Relaxed structures from a DFT study of the aqueous cleavage of the Si-O bond of SiF2-O in the ring SiF2O(SiH2O) (a cluster model of strained SiO2) by OH⁻; 3 further explicit waters

They can include metastable forms and fragments. Learned potentials proposed many of the starting structures.

The reactants' complex (2 F, 9 H, 6 O and 2 Si atoms, charge -1, singlet), relaxed in B3LYP-D4 in a continuum of water:
19
pbc="F F F"
F 1.836 -0.729 0.442
Si 1.169 -0.41 -0.952
F 1.253 1.157 -1.133
O -0.321 -1.06 -1.201
Si 0.263 -1.98 -2.519
O 1.786 -1.273 -2.21
O -0.892 1.236 1.583
O 1.459 2.333 1.87
O -0.766 -1.272 2.293
O -2.289 1.113 -0.633
H -0.312 -1.562 -3.803
H 0.241 -3.424 -2.256
H -1.442 1.677 2.247
H 0.542 1.909 1.734
H 1.767 2.548 0.978
H 0.177 -1.48 2.361
H -0.798 -0.29 2.024
H -1.912 0.325 -1.056
H -1.762 1.185 0.232

The products' complex (2 F, 9 H, 6 O and 2 Si atoms, charge -1, singlet), relaxed in B3LYP-D4 in a continuum of water:
19
pbc="F F F"
F 1.985 -2.061 1.132
Si 0.638 -1.487 0.251
F -0.794 -0.944 -0.601
O 1.596 -0.414 -0.587
Si 1.479 0.679 -1.797
O 0.708 2.061 -1.347
O -0.095 -0.959 1.674
O 0.405 -3.031 -0.352
O -1.829 1.588 -0.512
O -1.267 1.469 2.183
H 0.797 0.061 -2.961
H 2.851 1.095 -2.159
H 0.443 -1.148 2.458
H -0.358 -3.098 -0.944
H -0.243 1.983 -1.062
H -1.735 1.695 0.465
H -1.681 0.628 -0.628
H -0.867 0.577 2.03
H -2.031 1.306 2.756

An intermediate (2 F, 9 H, 6 O and 2 Si atoms, charge -1, singlet), relaxed in B3LYP-D4 in a continuum of water:
19
pbc="F F F"
F -3.157 1.825 -0.391
Si -1.681 1.043 -0.49
F -0.973 2.118 0.522
O 0.03 0.261 -0.822
Si -0.064 0.64 -2.417
O -1.566 1.325 -2.165
O 2.009 0.662 0.963
O 1.3 -1.415 2.608
O -2.269 -0.327 0.214
O -0.162 -2.205 0.346
H 0.94 1.621 -2.885
H -0.114 -0.523 -3.328
H 1.284 0.576 0.289
H 1.625 -0.637 2.087
H 2.091 -1.945 2.789
H 1.893 1.543 1.349
H -1.626 -1.059 0.339
H 0.318 -2.06 1.193
H 0.121 -1.44 -0.203
